Relaxed crystal structures

Cs2HfF6 (P-3m1), relaxed in PBEsol:
{"group": "P-3m1", "cell": {"a": 6.338, "c": 5.004}, "sites": [["Cs", "2d", "1/3", "2/3", 0.6956], ["Hf", "1a", 0, 0, 0], ["F", "6i", 0.1523, 0.8477, 0.2214]]}

CsMg2F5 (Imma), relaxed in r2SCAN:
{"group": "Imma", "cell": {"a": 6.649, "b": 7.409, "c": 10.407}, "sites": [["Cs", "4e", 0, 0.25, 0.6297], ["Mg", "4a", 0, 0, 0], ["Mg", "4c", 0.25, 0.25, 0.25], ["F", "4e", 0, 0.25, 0.9289], ["F", "16j", 0.2148, 0.0702, 0.1248]]}
